Relaxed structures: Fm-3m KCl(100) on R-3m Ca2AsI(10-14)

2 cells of KCl(100) on 1 of Ca2AsI(10-14), with [011] along [1-210]; the film is strained by +1.5% and −0.9% in the plane and +0.2% along its normal. The learned potential PET-MAD placed the film on the substrate, for up to three pairs of terminations. DFT then relaxed up to 6 Å on each side of the interface, with the rest of the substrate held and the rest of the film rigid, and the same atoms of each slab alone.

The interface (6 As, 12 Ca, 12 Cl, 6 I and 12 K atoms), relaxed in r2SCAN+rVV10:
48
Lattice="4.372 0 0 0 8.961 0 0 0 48" pbc="T T F"
I 2.186 2.826 6.81
Ca 4.368 5.431 6.845
As 2.182 7.234 6.874
Ca 4.366 0.179 7.122
Ca 2.181 7.485 9.784
As 4.37 0.432 10.006
I 4.372 4.909 10.051
Ca 2.186 2.34 10.205
Ca 0 0.659 12.892
As 2.186 2.562 13.122
I 2.186 7.042 13.122
Ca 0 4.465 13.352
Ca 2.186 2.792 16.02
I 0 0.214 16.25
As 0 4.695 16.25
Ca 2.186 6.598 16.48
Ca 4.371 4.913 19.132
I 2.185 2.326 19.342
As 2.185 6.803 19.394
Ca 4.371 8.702 19.589
Ca 2.184 7.066 22.332
I 4.37 4.409 22.388
As 4.37 0.025 22.47
Ca 2.184 1.847 22.645
Cl 2.182 2.226 25.508
Cl 2.181 6.596 25.474
K 4.368 8.845 25.621
K 4.368 4.434 25.708
K 2.172 2.161 28.697
Cl 4.358 4.407 28.747
K 2.172 6.655 28.682
Cl 4.358 8.889 28.725
Cl 2.171 2.165 31.828
K 4.357 4.405 31.828
Cl 2.171 6.646 31.828
K 4.357 8.886 31.828
K 2.171 2.165 34.954
Cl 4.357 4.405 34.954
K 2.171 6.646 34.954
Cl 4.357 8.886 34.954
Cl 2.166 2.164 38.08
K 4.368 4.413 38.082
Cl 2.166 6.644 38.08
K 4.368 8.894 38.082
K 2.171 2.164 41.185
Cl 4.356 4.403 41.201
K 2.171 6.645 41.185
Cl 4.356 8.883 41.201

The strained slab of Fm-3m KCl(100) alone (12 Cl and 12 K atoms), relaxed in r2SCAN+rVV10:
24
Lattice="4.372 0 0 0 8.961 0 0 0 28.8" pbc="T T F"
Cl 2.173 2.18 6.594
K 4.361 4.42 6.622
Cl 2.171 6.651 6.596
K 4.362 8.896 6.623
K 2.159 2.165 9.707
Cl 4.347 4.402 9.718
K 2.166 6.638 9.715
Cl 4.347 8.883 9.715
Cl 2.168 2.161 12.833
K 4.354 4.402 12.833
Cl 2.168 6.642 12.833
K 4.354 8.882 12.833
K 2.168 2.161 15.959
Cl 4.354 4.402 15.959
K 2.168 6.642 15.959
Cl 4.354 8.882 15.959
Cl 2.163 2.16 19.085
K 4.364 4.409 19.087
Cl 2.163 6.64 19.085
K 4.364 8.89 19.087
K 2.168 2.161 22.19
Cl 4.353 4.399 22.206
K 2.168 6.641 22.19
Cl 4.353 8.879 22.206
